Relaxed surfaces of Cu16Sb2Si7Se23 (P1)

Miller indices refer to the conventional cell with roughly a = 10.9 Å, b = 11.8 Å, c = 7.9 Å, alpha = 90.0°, beta = 90.0°, gamma = 90.1°. A slab's termination, or an adsorbate's site, needn't be the most stable one. Unless it was free, the lattice is the bulk crystal's, which may come from another functional.

A (010) slab (16 Cu, 2 Sb, 23 Se and 7 Si atoms), relaxed in r2SCAN with the first 17 atoms held:
48
Lattice="7.8597 0 0 -0.1409 10.9416 0 0 0 24.3025" pbc="T T F"
Se -0.057 9.689 10.91
Si 6.009 8.317 11.046
Cu 5.89 2.638 11.131
Si 2.125 2.74 11.14
Cu 1.849 8.221 11.082
Se 0.1 4.024 11.183
Se 3.966 4.101 11.165
Se 3.912 9.597 11.151
Se 2.018 6.786 13.006
Cu 7.635 10.798 13.024
Si 4.037 0.001 13.108
Se 2.005 1.295 13.055
Si 0.205 5.427 13.107
Se 5.865 1.353 13.179
Cu 3.888 5.35 13.202
Sb 5.94 6.906 13.179
Se 7.378 8.934 14.531
Se 7.676 9.538 6.794
Se 0.23 4.171 6.971
Se 4.317 4.294 7.07
Se 3.577 9.758 7.173
Cu 5.643 8.78 7.798
Cu 2.3 3.399 7.899
Si 6.208 3.434 7.931
Si 1.647 8.849 7.904
Cu 0.204 10.813 8.774
Cu 7.555 5.436 8.906
Se 6.22 1.452 9.039
Cu 4.212 0.131 9.142
Cu 3.679 5.44 9.104
Se 1.726 6.889 9.05
Se 2.166 1.466 9.271
Se 5.67 6.906 9.282
Se 3.49 9.593 14.93
Se 0.063 4.126 14.968
Cu 1.985 2.706 15.091
Cu 1.577 7.902 15.109
Cu 5.947 2.762 15.169
Se 3.954 4.135 15.275
Cu 5.269 8.07 15.441
Cu 0.094 6.03 16.388
Si 3.962 6.114 16.386
Cu 3.879 0.412 16.523
Se 1.821 1.344 17.044
Se 5.929 1.326 17.078
Sb 7.662 10.57 17.051
Se 5.88 6.803 17.344
Se 2.084 6.982 17.264
